Relaxed crystal structures

KIn(CN2)2 (R-3m), relaxed in r2SCAN:
{"group": "R-3m", "cell": {"a": 3.534, "c": 32.165}, "sites": [["K", "3a", 0, 0, 0], ["In", "3b", 0, 0, 0.5], ["N", "6c", 0, 0, 0.2003], ["C", "6c", 0, 0, 0.2406], ["N", "6c", 0, 0, 0.2772]]}

KIn(CN2)2 (C2/c), relaxed in r2SCAN:
{"group": "C2/c", "cell": {"a": 10.134, "b": 7.937, "c": 6.235, "beta": 109.31}, "sites": [["In", "4e", 0, 0.105, 0.25], ["K", "4e", 0, 0.6195, 0.25], ["N", "8f", 0.1187, 0.9105, 0.1222], ["C", "8f", 0.2414, 0.8609, 0.2066], ["N", "8f", 0.361, 0.8151, 0.2905]]}

KIn(CN2)2 (C2/m), relaxed in r2SCAN:
{"group": "C2/m", "cell": {"a": 9.969, "b": 3.518, "c": 7.023, "beta": 99.74}, "sites": [["In", "2a", 0, 0, 0], ["K", "2d", 0, 0.5, 0.5], ["N", "4i", 0.1149, 0.5, 0.1563], ["C", "4i", 0.2416, 0.5, 0.1875], ["N", "4i", 0.3645, 0.5, 0.2254]]}

KGa(CN2)2 (C2/m), relaxed in r2SCAN:
{"group": "C2/m", "cell": {"a": 9.67, "b": 3.25, "c": 6.914, "beta": 99.4}, "sites": [["Ga", "2a", 0, 0, 0], ["K", "2d", 0, 0.5, 0.5], ["N", "4i", 0.1066, 0.5, 0.1501], ["C", "4i", 0.2375, 0.5, 0.1753], ["N", "4i", 0.3636, 0.5, 0.2054]]}

KLi(OCN)2 (C2/m), relaxed in r2SCAN:
{"group": "C2/m", "cell": {"a": 10.047, "b": 3.456, "c": 6.653, "beta": 95.36}, "sites": [["Li", "2a", 0, 0, 0], ["K", "2d", 0, 0.5, 0.5], ["N", "4i", 0.1273, 0.5, 0.1506], ["C", "4i", 0.2439, 0.5, 0.1992], ["O", "4i", 0.363, 0.5, 0.252]]}
